Relaxed point defects in SrAl2O4 (P21)

Each is one defect in a periodic cell, named by the atoms that it adds and removes. Nearby atoms may have rearranged, and its site needn't be the most stable one. Unless it was free, the lattice is the bulk crystal's, which may come from another functional.

One O vacancy (Al16O31Sr8, charge +2), loosely relaxed in r2SCAN+rVV10:
55
Lattice="-4.6451 0 -8.378 5.6637 0 -8.3856 5.1544 -8.7705 -0.0038" pbc="T T T"
Al 4.338 -7.32 -15.305
Al 2.311 -3.027 -15.115
O 5.342 -5.887 -15.001
O 3.175 -1.609 -14.534
O 5.495 -8.436 -14.43
Al 6.473 -6.84 -14.078
O 2.48 -4.355 -13.999
O 0.28 -1.927 -12.682
Sr 4.549 -4.525 -12.517
Sr 2.305 -0.375 -12.452
O 6.44 -6.474 -12.422
O 4.105 -8.739 -11.098
Al 4.946 -1.644 -11.095
Al -0.29 -1.537 -11.048
Al 6.977 -5.928 -10.853
Al 1.802 -5.923 -10.754
O 6.406 -4.275 -10.761
O 3.754 -2.837 -10.662
O 3.539 -5.911 -10.568
O 1.183 -4.287 -10.608
O -1.337 -2.871 -10.637
O 1.226 -1.495 -10.108
Al 4.358 -7.37 -10.048
Al 2.167 -2.983 -9.989
O 0.907 -6.977 -9.68
O 6.028 -6.868 -9.733
Sr -0.48 -4.446 -8.664
Sr 4.796 -4.434 -8.682
O 8.88 -7.94 -8.528
O 3.879 -7.833 -8.419
O 2.451 -3.531 -8.304
O 7.487 -3.511 -8.344
Sr 6.466 -8.621 -8.183
Sr -3.561 -0.13 -8.201
O 0.151 -2.536 -7.067
O 5.32 -2.409 -7.057
Al 1.838 -2.697 -6.976
Al 3.985 -7.338 -6.728
O 4.833 -5.807 -6.499
O 2.356 -7.362 -6.15
O 7.424 -7.23 -6.227
O 4.958 -8.651 -6.07
O 2.715 -1.56 -6.071
Al -0.759 -1.527 -5.933
Al 4.475 -1.414 -5.907
Al 6.395 -5.937 -5.67
O -0.266 -2.09 -4.356
Sr 1.515 -0.039 -4.178
Sr 4.181 -4.463 -4.067
O 5.991 -6.368 -4.012
O -1.36 -0.018 -2.805
O 3.059 -6.001 -2.263
O 0.78 -1.515 -1.82
Al 3.897 -7.456 -1.694
Al 1.689 -2.998 -1.642

One O vacancy (Al32O63Sr16), relaxed in r2SCAN+rVV10:
111
Lattice="0.5093 -8.7705 -8.3818 -0.5093 -8.7705 8.3818 -9.7995 0 -8.3741" pbc="T T T"
Sr -8.256 -8.746 -12.65
O -8.874 -6.222 -12.509
O -6.221 -8.74 -11.155
Al -5.498 -10.329 -11.071
Al -8.481 -5.889 -10.832
O -9.124 -13.07 -10.634
O -6.587 -11.615 -10.625
O -6.738 -5.937 -10.58
O -9.14 -4.282 -10.595
O -9.161 -10.281 -10.115
O -4.009 -10.271 -10.123
Al -8.194 -11.741 -9.967
Al -5.932 -7.421 -10.047
Al -8.192 -2.951 -9.961
O -9.384 -15.782 -9.779
O -9.355 -7.041 -9.848
O -4.231 -7.016 -9.776
Sr -5.641 -13.17 -8.649
Sr -5.64 -4.399 -8.63
O -1.313 -7.876 -8.456
O -6.467 -7.88 -8.446
O -7.961 -12.234 -8.296
O -7.949 -3.442 -8.294
Sr -8.791 -8.84 -8.1
Sr -3.649 -8.8 -8.103
O -5.043 -11.413 -6.967
Al -6.248 -7.377 -6.776
Al -1.094 -7.356 -6.789
Al -3.346 -11.81 -6.695
Al -8.503 -3.022 -6.685
O -5.263 -14.646 -6.634
Al -8.526 -11.948 -6.644
O -5.292 -5.908 -6.632
O -7.851 -15.904 -6.159
O -2.522 -10.342 -6.159
O -7.693 -10.47 -6.064
O -5.338 -8.718 -6.107
O -0.153 -8.676 -6.121
O -7.856 -7.252 -6.128
O -2.705 -7.241 -6.136
O -7.691 -1.545 -6.143
Al -5.945 -10.354 -5.914
Al -0.775 -10.306 -5.941
Al -5.945 -1.523 -5.932
Al -8.916 -14.539 -5.787
Al -3.777 -14.724 -5.69
Al -8.94 -5.958 -5.688
Al -3.802 -5.962 -5.69
O -3.048 -13.141 -5.605
O -8.21 -4.37 -5.613
O -3.086 -4.371 -5.608
O -5.441 -10.796 -4.289
O -0.313 -10.773 -4.317
Sr -3.597 -8.861 -4.256
O -5.477 -1.994 -4.308
Sr -8.753 -8.871 -4.241
O -4.3 -15.15 -4.062
Sr -6.156 -13.251 -4.097
Sr -1.023 -13.239 -4.127
O -9.459 -6.389 -4.064
O -4.31 -6.393 -4.063
Sr -6.19 -4.461 -4.123
Sr -1.066 -4.469 -4.112
O -6.715 -8.754 -2.77
O -1.567 -8.751 -2.786
Al -5.993 -10.34 -2.681
Al -0.837 -10.337 -2.699
Al -3.843 -14.703 -2.427
Al -9.002 -5.926 -2.435
Al -3.847 -5.93 -2.436
O -4.481 -13.074 -2.255
O -7.102 -11.62 -2.261
O -1.949 -11.61 -2.259
O -4.477 -4.302 -2.26
O -2.102 -14.722 -2.211
O -7.257 -5.956 -2.216
O -2.102 -5.957 -2.212
O -1.947 -2.837 -2.24
Al -1.281 -16.194 -1.676
O -9.657 -10.254 -1.739
O -4.514 -10.275 -1.725
Al -6.431 -7.422 -1.676
Al -1.266 -7.427 -1.691
Al -3.55 -11.737 -1.593
Al -3.557 -2.965 -1.594
O -4.733 -7.016 -1.396
Sr -0.999 -13.166 -0.275
Sr -1.01 -4.399 -0.254
O -6.965 -7.859 -0.066
O -1.792 -7.864 -0.078
O -3.335 -12.248 0.074
O -3.33 -3.473 0.073
Sr -9.305 -8.772 0.281
Sr -4.147 -8.785 0.277
O -5.561 -11.38 1.411
O -0.401 -11.404 1.4
O -0.402 -2.627 1.402
Al -1.581 -7.363 1.594
Al -6.749 -7.33 1.597
O -0.67 -14.649 1.724
Al -3.867 -11.805 1.684
O -0.63 -5.892 1.744
O -3.036 -10.341 2.222
O -3.19 -7.234 2.247
O -5.827 -8.664 2.273
O -0.655 -8.695 2.261
Al -1.288 -10.322 2.442
O -0.84 -10.781 4.074
Sr -4.104 -8.859 4.131
O -2.078 -8.749 5.606
Al -1.351 -10.335 5.697

One O vacancy (Al32O63Sr16, charge +1, atomic moments summing to 0.3 μB), relaxed in r2SCAN+rVV10:
111
Lattice="0.5093 -8.7705 -8.3818 -0.5093 -8.7705 8.3818 -9.7995 0 -8.3741" pbc="T T T"
Sr -8.237 -8.846 -12.603
O -8.881 -6.194 -12.507
Al -5.495 -10.336 -11.057
O -6.227 -8.748 -11.139
Al -8.472 -5.873 -10.825
O -9.134 -13.081 -10.627
O -6.586 -11.614 -10.59
O -6.734 -5.938 -10.598
O -9.141 -4.276 -10.601
O -9.173 -10.306 -10.059
O -4 -10.269 -10.126
Al -8.196 -11.765 -9.96
Al -5.928 -7.418 -10.049
Al -8.188 -2.949 -9.964
O -9.364 -7.042 -9.891
O -4.229 -7.023 -9.775
Sr -5.586 -13.195 -8.666
Sr -5.641 -4.401 -8.618
O -1.317 -7.915 -8.474
O -6.479 -7.853 -8.444
O -7.962 -12.335 -8.289
O -7.948 -3.425 -8.293
Sr -3.667 -8.812 -8.111
Sr -8.821 -8.709 -8.138
O -5.044 -11.418 -6.966
Al -8.559 -11.802 -6.766
Al -6.252 -7.366 -6.769
Al -1.122 -7.381 -6.821
Al -3.34 -11.806 -6.691
Al -8.499 -3.019 -6.681
O -5.286 -14.637 -6.607
O -5.3 -5.899 -6.619
O -7.833 -15.938 -6.165
O -2.513 -10.337 -6.151
O -2.715 -7.243 -6.151
O -7.683 -10.488 -6.05
O -5.347 -8.715 -6.111
O -0.142 -8.648 -6.102
O -7.864 -7.258 -6.127
O -7.692 -1.542 -6.129
Al -5.925 -10.352 -5.908
Al -0.768 -10.291 -5.926
Al -5.943 -1.529 -5.924
Al -9.021 -14.763 -5.793
Al -3.777 -14.726 -5.687
Al -8.94 -5.957 -5.681
Al -3.806 -5.962 -5.691
O -3.054 -13.139 -5.601
O -8.213 -4.37 -5.612
O -3.083 -4.375 -5.612
O -5.439 -10.801 -4.287
O -0.29 -10.754 -4.299
Sr -3.6 -8.864 -4.25
O -5.491 -1.999 -4.298
Sr -8.776 -8.846 -4.213
O -4.298 -15.153 -4.059
Sr -6.106 -13.252 -4.07
Sr -1.021 -13.237 -4.137
O -9.464 -6.386 -4.059
O -4.302 -6.401 -4.062
Sr -6.189 -4.467 -4.126
Sr -1.126 -4.459 -4.07
O -6.722 -8.755 -2.774
O -1.563 -8.759 -2.782
Al -6 -10.339 -2.682
Al -0.839 -10.346 -2.677
Al -3.836 -14.712 -2.423
Al -9.004 -5.935 -2.427
Al -3.855 -5.931 -2.434
O -4.48 -13.084 -2.252
O -7.101 -11.631 -2.271
O -1.957 -11.618 -2.26
O -4.466 -4.295 -2.273
O -2.096 -14.736 -2.207
O -7.259 -5.955 -2.21
O -2.109 -5.955 -2.21
O -1.939 -2.835 -2.232
O -9.646 -10.251 -1.76
Al -1.273 -16.214 -1.689
O -4.521 -10.273 -1.729
Al -6.434 -7.425 -1.678
Al -1.284 -7.425 -1.696
Al -3.562 -11.735 -1.597
Al -3.55 -2.961 -1.593
O -9.889 -7.028 -1.39
O -4.741 -7.004 -1.383
Sr -1.051 -13.191 -0.324
Sr -1.007 -4.385 -0.24
O -6.963 -7.869 -0.067
O -1.769 -7.868 -0.074
O -3.345 -12.241 0.071
O -3.334 -3.475 0.074
Sr -9.292 -8.817 0.26
Sr -4.139 -8.799 0.273
O -5.57 -11.389 1.417
O -0.442 -11.444 1.409
O -0.395 -2.605 1.409
Al -1.584 -7.366 1.603
Al -6.725 -7.345 1.588
O -0.69 -14.656 1.679
Al -3.876 -11.809 1.684
O -0.623 -5.9 1.739
O -3.045 -10.347 2.231
O -3.198 -7.236 2.237
O -5.819 -8.672 2.277
O -0.656 -8.71 2.256
Al -1.306 -10.324 2.455
O -0.828 -10.81 4.068
Sr -4.111 -8.862 4.14
O -2.055 -8.752 5.571
Al -1.344 -10.341 5.687

One O vacancy (Al16O31Sr8, charge +2), relaxed in HSE06:
55
Lattice="-4.6451 0 -8.378 5.6637 0 -8.3856 5.1544 -8.7705 -0.0038" pbc="T T T"
Al 2.318 -3.028 -15.116
O 5.349 -5.898 -15.005
O 3.184 -1.614 -14.535
O 5.488 -8.432 -14.431
Al 6.478 -6.844 -14.079
O 2.49 -4.358 -14.006
O 0.276 -1.921 -12.677
Sr 4.547 -4.523 -12.516
Sr 2.313 -0.381 -12.469
O 6.446 -6.482 -12.425
O 4.088 -8.744 -11.089
Al 4.943 -1.642 -11.095
Al -0.298 -1.535 -11.045
Al 6.974 -5.932 -10.857
O 6.407 -4.28 -10.767
Al 1.803 -5.929 -10.749
O 3.753 -2.839 -10.666
O 3.537 -5.915 -10.571
O 1.19 -4.292 -10.593
O -1.342 -2.873 -10.636
O 1.218 -1.499 -10.111
Al 4.353 -7.371 -10.05
Al 2.168 -2.978 -9.987
O 0.9 -6.985 -9.69
O 6.021 -6.867 -9.74
Sr 4.792 -4.427 -8.68
Sr -0.493 -4.445 -8.65
O 8.871 -7.935 -8.53
O 3.878 -7.828 -8.421
O 2.458 -3.52 -8.305
O 7.484 -3.51 -8.346
Sr 6.466 -8.614 -8.195
Sr -3.551 -0.114 -8.198
O 0.16 -2.538 -7.061
Al 1.844 -2.671 -6.993
O 5.328 -2.412 -7.044
Al 8.979 -7.318 -6.931
Al 3.987 -7.338 -6.733
O 4.837 -5.81 -6.499
O 7.421 -7.227 -6.231
O 4.958 -8.652 -6.075
O 2.362 -7.357 -6.149
O 2.725 -1.561 -6.071
Al -0.754 -1.527 -5.935
Al 4.48 -1.413 -5.904
Al 6.396 -5.933 -5.668
O -0.274 -2.086 -4.355
Sr 1.515 -0.037 -4.186
O 6.001 -6.365 -4.01
Sr 4.208 -4.466 -4.035
O -1.382 -0.025 -2.793
O 3.053 -6.006 -2.27
O 0.769 -1.522 -1.81
Al 3.888 -7.455 -1.694
Al 1.681 -3.001 -1.643

One O vacancy (Al16O31Sr8, charge +1, atomic moments summing to 0.3 μB), loosely relaxed in HSE06:
55
Lattice="-4.6451 0 -8.378 5.6637 0 -8.3856 5.1544 -8.7705 -0.0038" pbc="T T T"
Al 4.538 -7.392 -15.205
Al 2.316 -3.025 -15.077
O 5.489 -8.688 -14.503
O 3.113 -1.55 -14.515
O 2.61 -4.377 -14.017
O 0.271 -2 -12.653
Sr 2.066 -0.049 -12.632
O 6.596 -6.178 -12.536
Sr 4.527 -4.458 -12.439
O 4.095 -8.763 -11.173
O 9.224 -8.746 -11.185
Al -0.332 -1.573 -11.054
Al 4.793 -1.558 -11.061
Al 6.997 -5.876 -10.851
Al 1.816 -5.956 -10.79
O 3.555 -5.96 -10.572
O 1.182 -4.326 -10.606
O 6.322 -4.283 -10.618
O 3.707 -2.831 -10.568
Al 4.391 -7.432 -10.089
O 1.098 -1.561 -10.021
O 6.107 -7.051 -9.925
Al 2.101 -2.993 -9.934
O 0.915 -7.053 -9.785
Sr -0.56 -4.387 -8.669
Sr 4.699 -4.395 -8.633
O 3.919 -7.879 -8.464
O 8.954 -7.897 -8.483
O 2.339 -3.562 -8.267
O 7.498 -3.399 -8.322
Sr 6.618 -8.722 -8.165
Sr -3.615 -0.054 -8.141
O 5.256 -2.645 -6.953
O 0.075 -2.657 -6.939
Al 4.09 -7.361 -6.799
O -0.174 -5.905 -6.72
Al 1.754 -3.01 -6.75
O 5.026 -5.889 -6.622
O 7.588 -7.264 -6.157
O 2.462 -7.171 -6.208
O 4.985 -8.698 -6.102
O 2.644 -1.72 -6.018
Al 4.401 -1.565 -5.894
Al -0.812 -1.546 -5.908
Al 1.291 -5.985 -5.817
Al 6.528 -5.961 -5.695
O -0.362 -2.036 -4.291
Sr 1.531 -0.09 -4.213
O 6.025 -6.372 -4.06
Sr 4.228 -4.47 -4.073
O 3.188 -2.859 -2.311
O 3.07 -5.943 -2.229
O 0.64 -1.477 -1.773
Al 3.859 -7.436 -1.686
Al 1.594 -2.939 -1.612

One O vacancy (Al16O31Sr8), loosely relaxed in HSE06:
55
Lattice="-4.6451 0 -8.378 5.6637 0 -8.3856 5.1544 -8.7705 -0.0038" pbc="T T T"
Al 4.564 -7.381 -15.177
Al 2.32 -3.031 -15.081
O 5.477 -8.722 -14.51
O 3.123 -1.554 -14.534
O 2.62 -4.379 -14.013
Sr 7.215 -8.746 -12.685
O 0.234 -2.022 -12.674
O 6.585 -6.227 -12.52
Sr 4.59 -4.464 -12.476
O 4.089 -8.762 -11.174
O 9.215 -8.745 -11.168
Al -0.334 -1.574 -11.074
Al 4.79 -1.557 -11.068
Al 1.811 -5.949 -10.809
Al 6.977 -5.901 -10.841
O 3.553 -5.973 -10.592
O 1.18 -4.32 -10.628
O 6.317 -4.296 -10.602
O 3.705 -2.84 -10.606
Al 4.39 -7.44 -10.077
O 1.113 -1.539 -10.078
Al 2.099 -2.982 -9.953
O 6.099 -7.062 -9.876
O 0.908 -7.04 -9.794
Sr -0.508 -4.385 -8.633
Sr 4.648 -4.388 -8.632
O 3.874 -7.872 -8.462
O 8.975 -7.896 -8.463
O 2.332 -3.492 -8.29
O 7.513 -3.428 -8.316
Sr 1.501 -0.068 -8.116
Sr -3.638 -0.01 -8.118
O 5.265 -2.652 -6.964
O 0.101 -2.627 -6.962
Al 4.068 -7.346 -6.797
O -0.154 -5.913 -6.674
O 5.046 -5.894 -6.648
Al 1.773 -3.173 -6.646
O 2.453 -7.143 -6.179
O 4.979 -8.682 -6.113
O 7.601 -7.267 -6.14
O 2.619 -1.712 -6.059
Al 4.366 -1.588 -5.916
Al -0.796 -1.544 -5.932
Al 1.386 -5.782 -5.794
Al 6.53 -5.962 -5.701
O -0.355 -2.009 -4.3
Sr 1.55 -0.111 -4.249
O 6.01 -6.379 -4.073
Sr 4.156 -4.48 -4.084
O 3.186 -2.847 -2.291
O 3.052 -5.944 -2.205
Al 3.849 -7.43 -1.674
O 0.624 -1.493 -1.748
Al 1.593 -2.952 -1.596
